Relaxed structures from a DFT study of Cu on Zn's site next to interstitial Zn in ZnO (P63mc)

They can include metastable forms, forms that only their symmetry keeps from distorting, and reference structures, such as a clean host or a free molecule. Many lattices were held, and may come from another functional. Learned potentials proposed many of the starting structures, and made any amorphous part.

A supercell with the defect (1 Cu, 70 O and 70 Zn atoms, charge +1), relaxed in r2SCAN:
141
Lattice="0 11.2078 -5.2115 8.0885 -8.4059 -5.2115 -8.0885 -8.4059 -5.2115" pbc="T T T"
Zn 1.321 -4.84 -14.073
O -0.156 -3.671 -13.839
O -0.015 -9.371 -13.674
Zn -0.02 -7.514 -13.041
Zn -1.653 -4.67 -13.025
Zn -3.232 -1.875 -13.04
Zn 0.01 -1.881 -13.022
Zn 3.239 -1.802 -13.012
Cu 2.4 -4.206 -12.185
O -0.005 -12.981 -11.119
O -1.618 -10.251 -11.054
O 1.62 -10.253 -11.067
O 0.013 -7.464 -11.074
O 3.219 -7.462 -11.082
O -1.587 -4.665 -11.061
O -3.207 -1.888 -11.061
O 0.016 -1.877 -11.055
O -4.775 0.882 -11.121
O 1.614 0.915 -11.054
O 4.832 0.939 -11.058
O -3.228 -7.445 -11.041
O 3.26 -1.866 -11.018
O -1.602 0.925 -11.041
Zn -6.464 1.648 -10.667
Zn -0.198 -14.821 -10.645
O 1.675 -4.637 -10.598
Zn -1.62 -12.095 -10.391
Zn 1.62 -12.11 -10.432
Zn 0.006 -9.333 -10.423
Zn 1.615 -6.582 -10.367
Zn -1.596 -6.529 -10.423
Zn -3.22 -3.748 -10.436
Zn -0.033 -3.707 -10.354
Zn -4.823 -0.973 -10.436
Zn -1.605 -0.942 -10.422
Zn 1.622 -0.939 -10.4
Zn 4.875 -0.903 -10.401
Zn -3.215 1.857 -10.429
Zn 0.009 1.855 -10.407
Zn 3.215 1.857 -10.412
Zn 6.452 1.861 -10.436
Zn 3.43 -3.619 -10.109
O -6.501 1.702 -8.642
O 1.615 -12.147 -8.455
O 0.002 -9.342 -8.451
O 3.227 -9.345 -8.458
O 4.818 -6.53 -8.46
O -6.457 -3.715 -8.476
O -3.226 -3.739 -8.459
O 6.45 -3.731 -8.462
O -4.845 -0.933 -8.465
O -3.247 1.869 -8.451
O 6.48 1.875 -8.46
O -4.849 4.683 -8.538
O -1.607 -12.141 -8.427
O -3.205 -9.334 -8.445
O 1.608 -6.567 -8.392
O -4.867 -6.546 -8.396
O -1.609 -6.536 -8.448
O -0.021 -3.719 -8.377
O -1.613 -0.93 -8.443
O 1.617 -0.929 -8.425
O 4.849 -0.915 -8.427
O -0.002 1.862 -8.429
O 3.225 1.859 -8.435
O -1.62 4.665 -8.435
O 1.607 4.663 -8.437
O 4.821 4.656 -8.427
O 3.281 -3.697 -8.215
Zn -4.812 -10.302 -7.895
Zn -1.601 -10.279 -7.802
Zn 1.613 -10.274 -7.818
Zn 4.84 -10.27 -7.819
Zn -3.214 -7.476 -7.834
Zn -0.013 -7.49 -7.789
Zn 3.228 -7.49 -7.791
Zn -1.627 -4.679 -7.797
Zn 1.605 -4.683 -7.821
Zn -4.851 -4.645 -7.849
Zn -6.462 -1.852 -7.832
Zn -3.235 -1.87 -7.837
Zn -0.001 -1.852 -7.787
Zn 6.456 -1.873 -7.813
Zn -4.872 0.938 -7.84
Zn -1.624 0.934 -7.818
Zn 1.612 0.937 -7.787
Zn 4.854 0.957 -7.809
Zn -3.196 3.714 -7.814
Zn 0.002 3.73 -7.813
Zn 3.209 3.723 -7.803
Zn -1.624 6.537 -7.823
Zn 1.624 6.539 -7.843
Zn 4.907 -4.709 -7.738
Zn 3.233 -1.788 -7.72
O 6.386 -7.504 -5.909
O -4.862 -4.642 -5.863
O -3.248 -1.862 -5.862
O 1.625 6.547 -5.86
O -0.076 9.288 -5.912
O -3.223 -7.485 -5.849
O -0.012 -7.488 -5.817
O 3.211 -7.488 -5.823
O -1.638 -4.68 -5.824
O 1.613 -4.682 -5.832
O 4.885 -4.688 -5.78
O 0 -1.857 -5.809
O 3.234 -1.839 -5.757
O 1.615 0.936 -5.804
O -1.632 0.957 -5.836
O 0.012 3.734 -5.832
O 3.246 3.722 -5.825
O -3.236 3.761 -5.82
O -1.634 6.534 -5.849
O -6.528 -7.496 -5.737
Zn -4.809 -6.503 -5.355
Zn 4.807 -6.559 -5.18
Zn -1.61 -6.541 -5.199
Zn 1.601 -6.541 -5.204
Zn -3.236 -3.714 -5.219
Zn -0.005 -3.746 -5.24
Zn 3.235 -3.746 -5.244
Zn -4.853 -0.922 -5.222
Zn -1.638 -0.922 -5.249
Zn 1.602 -0.924 -5.163
Zn 4.874 -0.903 -5.202
Zn -3.265 1.878 -5.223
Zn -0.007 1.872 -5.203
Zn 3.236 1.865 -5.18
Zn -1.593 4.677 -5.225
Zn 1.635 4.681 -5.238
Zn -0.008 7.436 -5.222
O -0.007 -3.764 -3.261
O 3.243 -3.758 -3.26
O -1.645 -0.943 -3.274
O -3.239 -3.734 -3.241
O 1.611 -0.938 -3.17
O -0.011 1.876 -3.202
Zn -0.047 -1.901 -2.681
Zn -1.659 0.917 -2.676
Zn 0.007 3.786 -2.676
Zn 1.598 0.933 -2.598
